Relaxed surfaces of CdHfN2 (I-42d)

Miller indices refer to the conventional cell with roughly a = 5.0 Å, c = 9.9 Å. A slab's termination, or an adsorbate's site, needn't be the most stable one. Unless it was free, the lattice is the bulk crystal's, which may come from another functional.

A (110) slab (6 Cd, 6 Hf and 12 N atoms), relaxed in r2SCAN+rVV10:
24
Lattice="6.0513 0 0 -1.9052 5.7436 0 0 0 24.1278" pbc="T T F"
N 2.372 5.13 7.555
Hf -1.852 5.737 7.582
N -0.014 1.97 7.825
Cd 1.866 3.087 7.892
N -0.968 4.889 9.196
Cd 3.061 0.016 9.345
Hf 5.069 2.835 9.403
N 3.124 2.242 9.581
N 0.096 2.261 11.059
Cd 4.141 5.729 11.135
Hf 2.055 2.85 11.218
N 2.036 4.893 11.29
N 2.988 2.021 12.838
Hf 1.102 5.722 12.91
Cd 5.094 2.857 12.993
N -0.857 5.133 13.069
N 2.171 5.113 14.547
Hf 4.117 5.707 14.725
Cd 2.108 2.887 14.783
N -0.015 2.017 14.932
Cd 2.818 0.215 16.236
N -0.967 4.842 16.303
Hf -0.899 2.865 16.546
N 3.324 2.259 16.573

A (101) slab (6 Cd, 6 Hf and 12 N atoms), relaxed in r2SCAN+rVV10 with the first 8 atoms held:
24
Lattice="5.0089 0 0 -2.5045 5.5087 0 0 0 27.6543" pbc="T T F"
Cd 2.504 3.231 11.961
N 1.059 1.57 12.519
Cd 0 5.417 13.077
N -1.252 3.667 13.806
Hf 0 2.093 14.192
N 3.95 0.431 14.75
Hf 2.504 4.278 15.307
N 1.252 2.704 15.693
Cd 2.412 5.381 7.833
N 1.004 3.868 7.982
Cd 2.368 2.361 8.752
N 1.289 0.523 9.32
Hf -0.007 4.38 9.667
N -1.043 2.696 10.239
Hf -0.001 1.054 10.871
N 1.261 4.968 11.152
Cd 2.482 0.963 16.459
N -1.41 4.771 16.935
Cd 0.024 3.138 17.652
N 3.746 1.342 18.253
Hf 2.544 5.284 18.648
N 1.624 3.536 19.15
Hf 2.571 1.934 19.79
N 1.25 0.55 20.026

A (112) slab (8 Cd, 8 Hf and 16 N atoms), relaxed in r2SCAN+rVV10 with the first 12 atoms held:
32
Lattice="6.0513 0 0 0 7.0837 0 0 0 26.4872" pbc="T T F"
Cd 1.905 0 11.2
Cd 4.931 1.771 11.2
Hf 1.905 3.542 11.2
Hf 4.931 5.313 11.2
N 1.943 3.405 13.244
N 4.969 5.449 13.244
N 1.783 0.137 13.465
N 4.809 1.634 13.465
Hf 5.883 0 14.072
Hf 2.858 1.771 14.072
Cd 5.883 3.542 14.072
Cd 2.858 5.313 14.072
N 3.207 5.439 7.605
N 6.028 0.288 7.863
N 2.843 1.602 7.858
Hf 4.05 0.023 8.323
Hf 0.962 1.894 8.323
Cd 3.659 3.547 8.328
Cd 1.219 5.689 8.358
N 0.995 1.923 10.339
N 4.023 6.949 10.395
N 3.856 3.666 10.629
N 0.825 5.162 10.551
N 2.787 1.806 16.093
N 2.519 5.125 16.15
N 5.936 6.95 16.239
N 5.433 3.744 16.407
Cd 3.76 6.939 16.54
Cd 0.627 1.911 16.92
Hf 3.364 3.51 17.074
Hf 0.734 5.053 17.158
N 1.805 3.776 18.319

A (102) slab (12 Cd, 12 Hf and 24 N atoms), relaxed in r2SCAN+rVV10:
48
Lattice="5.0089 0 0 0 14.0233 0 0 0 24.033" pbc="T T F"
Hf 0.155 3.552 7.628
Hf 0.101 7.043 7.614
N 3.838 2.166 7.659
N 4.164 5.307 7.661
N 3.601 12.32 7.735
Cd 4.635 0.147 7.848
N 3.828 8.514 7.815
Cd 4.768 10.572 7.917
N 1.25 7.084 9.234
Cd 2.589 5.224 9.329
N 1.463 10.419 9.345
Cd 2.485 1.724 9.385
N 1.088 3.526 9.397
Hf 2.528 8.693 9.384
Hf 2.448 12.252 9.352
N 1.214 13.909 9.513
N 3.725 12.335 10.995
Hf 5.001 3.438 11.135
N 3.565 8.689 11.144
Hf 4.989 13.946 11.144
N 3.951 1.691 11.168
Cd 4.994 6.939 11.155
Cd 5.008 10.461 11.159
N 3.739 5.046 11.272
N 1.234 3.538 12.761
Cd 2.49 1.644 12.878
Hf 2.497 5.145 12.898
N 1.446 6.893 12.865
Hf 2.484 8.661 12.889
Cd 2.504 12.146 12.874
N 1.061 13.918 12.889
N 1.221 10.271 13.038
N 3.719 8.698 14.52
N 3.592 5.057 14.636
Cd 4.989 6.859 14.648
Hf 0.023 13.913 14.649
Cd 0.085 3.36 14.704
Hf 4.953 10.355 14.681
N 3.968 12.188 14.688
N 3.754 1.5 14.799
Cd 2.263 12.035 16.116
N 1.324 0.069 16.218
Cd 2.13 8.437 16.185
N 1.096 10.286 16.298
Hf 2.606 1.541 16.419
N 1.66 3.276 16.372
Hf 2.659 5.032 16.405
N 1.333 6.417 16.374

A (111) slab (28 Cd, 28 Hf and 56 N atoms), relaxed in r2SCAN+rVV10 with the first 40 atoms held:
112
Lattice="7.0837 0 0 0 20.8652 0 0 0 26.6602" pbc="T T F"
N 3.405 5.121 11.376
N 6.947 15.554 11.376
Hf 1.771 6.321 11.664
Cd 5.313 6.321 11.664
Cd 1.771 16.754 11.664
Hf 5.313 16.754 11.664
N 5.176 2.305 11.952
N 1.634 12.738 11.952
N 1.908 2.212 12.209
N 5.449 12.645 12.209
Cd 0 3.413 12.497
Hf 3.542 3.413 12.497
Hf 0 13.845 12.497
Cd 3.542 13.845 12.497
N 3.678 9.829 12.785
N 0.137 20.262 12.785
N 6.947 9.736 13.042
N 3.405 20.169 13.042
Hf 1.771 0.504 13.33
Cd 5.313 0.504 13.33
Cd 1.771 10.936 13.33
Hf 5.313 10.936 13.33
N 1.634 6.92 13.618
N 5.176 17.353 13.618
N 5.449 6.828 13.875
N 1.908 17.26 13.875
Hf 0 8.028 14.163
Cd 3.542 8.028 14.163
Cd 0 18.46 14.163
Hf 3.542 18.46 14.163
N 3.678 4.012 14.451
N 0.137 14.444 14.451
N 6.947 3.919 14.708
N 3.405 14.351 14.708
Cd 1.771 5.119 14.996
Hf 5.313 5.119 14.996
Hf 1.771 15.552 14.996
Cd 5.313 15.552 14.996
N 1.634 1.103 15.284
N 5.176 11.535 15.284
Cd 1.008 0.163 7.631
Hf 3.423 2.663 7.912
N 3.859 7.05 7.907
N 0.336 16.985 7.996
N 6.955 6.504 8.188
N 3.421 16.874 8.172
Cd 5.432 17.459 8.319
Hf 1.873 18.077 8.251
Cd 1.818 7.484 8.37
Hf 5.52 7.922 8.409
N 1.854 3.705 8.566
N 5.229 3.485 8.669
N 1.961 13.797 8.932
N 5.22 14.113 8.908
Cd 0.12 14.932 8.915
Hf 0.001 4.687 8.991
N 3.623 1.218 9.206
Cd 3.705 5.301 9.171
Hf 3.502 15.05 9.185
N 0.103 10.972 9.41
N 6.944 0.572 9.636
N 3.419 10.846 9.743
Cd 5.31 12.09 9.761
Hf 1.761 12.045 9.913
Hf 5.386 1.828 9.986
Cd 1.624 1.867 10.094
N 1.67 18.705 10.227
N 5.293 8.124 10.377
N 1.934 7.985 10.602
N 5.471 18.519 10.575
Hf 3.571 9.215 10.821
Cd 0.102 9.354 10.805
Cd 3.576 19.547 10.823
Hf 0.001 19.706 10.786
N 0.14 5.146 10.99
N 3.652 15.699 11.198
N 5.448 1.012 15.559
N 1.914 11.384 15.679
Hf 0.007 2.2 15.804
Cd 3.527 2.191 15.847
Hf 3.558 12.656 15.85
Cd 7.056 12.673 15.834
N 3.675 19.055 16.139
N 0.133 8.646 16.187
Cd 5.255 9.694 16.439
N 3.337 8.576 16.499
N 6.93 18.927 16.484
Cd 1.784 20.151 16.716
Hf 5.29 20.171 16.712
Hf 1.711 9.759 16.775
N 5.197 5.734 16.973
N 1.645 16.204 16.979
N 1.904 5.607 17.348
N 5.508 16.067 17.306
Cd 3.602 17.187 17.323
Hf 3.548 6.776 17.404
Cd 0.003 6.79 17.537
Hf 0.043 17.237 17.549
N 0.116 2.846 17.76
N 3.706 13.323 17.763
N 6.871 13.262 17.976
N 3.39 2.736 18.132
Cd 1.718 14.184 18.142
Hf 1.725 3.838 18.348
Cd 5.3 3.881 18.315
Hf 5.323 14.315 18.386
N 5.142 20.861 18.612
N 1.981 20.848 18.804
N 1.534 10.543 18.939
Cd 0.034 0.846 19.02
Hf 3.541 0.996 19.243
N 1.466 10.949 19.964

A (111) slab (28 Cd, 28 Hf and 56 N atoms), relaxed in r2SCAN+rVV10 with the first 40 atoms held:
112
Lattice="7.0837 0 0 0 20.8652 0 0 0 26.6602" pbc="T T F"
N 3.405 5.121 11.376
N 6.947 15.554 11.376
Hf 1.771 6.321 11.664
Cd 5.313 6.321 11.664
Cd 1.771 16.754 11.664
Hf 5.313 16.754 11.664
N 5.176 2.305 11.952
N 1.634 12.738 11.952
N 1.908 2.212 12.209
N 5.449 12.645 12.209
Cd 0 3.413 12.497
Hf 3.542 3.413 12.497
Hf 0 13.845 12.497
Cd 3.542 13.845 12.497
N 3.678 9.829 12.785
N 0.137 20.262 12.785
N 6.947 9.736 13.042
N 3.405 20.169 13.042
Hf 1.771 0.504 13.33
Cd 5.313 0.504 13.33
Cd 1.771 10.936 13.33
Hf 5.313 10.936 13.33
N 1.634 6.92 13.618
N 5.176 17.353 13.618
N 5.449 6.828 13.875
N 1.908 17.26 13.875
Hf 0 8.028 14.163
Cd 3.542 8.028 14.163
Cd 0 18.46 14.163
Hf 3.542 18.46 14.163
N 3.678 4.012 14.451
N 0.137 14.444 14.451
N 6.947 3.919 14.708
N 3.405 14.351 14.708
Cd 1.771 5.119 14.996
Hf 5.313 5.119 14.996
Hf 1.771 15.552 14.996
Cd 5.313 15.552 14.996
N 1.634 1.103 15.284
N 5.176 11.535 15.284
Cd 1.007 0.157 7.634
Hf 3.423 2.66 7.912
N 3.857 7.041 7.904
N 0.338 16.982 7.995
N 6.954 6.5 8.185
N 3.423 16.872 8.169
Cd 5.435 17.459 8.324
Hf 1.874 18.075 8.25
Cd 1.818 7.477 8.373
Hf 5.517 7.915 8.406
N 1.853 3.701 8.565
N 5.228 3.482 8.669
N 1.958 13.795 8.94
N 5.219 14.11 8.911
Cd 0.12 14.935 8.928
Hf 0.001 4.683 8.991
N 3.623 1.215 9.205
Cd 3.705 5.296 9.173
Hf 3.501 15.051 9.185
N 0.102 10.97 9.414
N 6.944 0.57 9.637
N 3.418 10.846 9.741
Cd 5.307 12.086 9.751
Hf 1.759 12.044 9.915
Hf 5.385 1.825 9.987
Cd 1.625 1.864 10.095
N 1.671 18.705 10.224
N 5.289 8.122 10.373
N 1.933 7.986 10.602
N 5.471 18.518 10.572
Hf 3.571 9.216 10.822
Cd 0.097 9.349 10.81
Cd 3.575 19.546 10.826
Hf 0.002 19.705 10.787
N 0.14 5.146 10.989
N 3.652 15.7 11.194
N 5.451 1.014 15.556
N 1.915 11.375 15.684
Hf 0.008 2.205 15.809
Cd 3.53 2.194 15.848
Hf 3.555 12.652 15.85
Cd 7.06 12.67 15.837
N 3.674 19.054 16.139
N 0.133 8.644 16.175
Cd 5.256 9.685 16.429
N 3.34 8.563 16.515
N 6.933 18.931 16.486
Cd 1.789 20.155 16.721
Hf 5.29 20.172 16.707
Hf 1.707 9.743 16.78
N 5.19 5.755 16.957
N 1.645 16.207 16.976
N 1.914 5.613 17.303
N 5.51 16.069 17.3
Cd 3.602 17.188 17.334
Hf 3.555 6.774 17.45
Hf 0.044 17.237 17.548
Cd 7.081 6.827 17.624
N 0.119 2.867 17.762
N 3.706 13.324 17.76
N 6.873 13.267 17.975
N 3.393 2.761 18.123
Cd 1.72 14.188 18.148
Hf 1.73 3.872 18.335
Cd 5.307 3.923 18.338
Hf 5.321 14.316 18.38
N 5.144 0.009 18.603
N 1.988 0.012 18.806
N 1.581 10.594 18.928
Cd 0.036 0.852 18.995
Hf 3.553 1.024 19.232
N 1.561 10.997 19.955
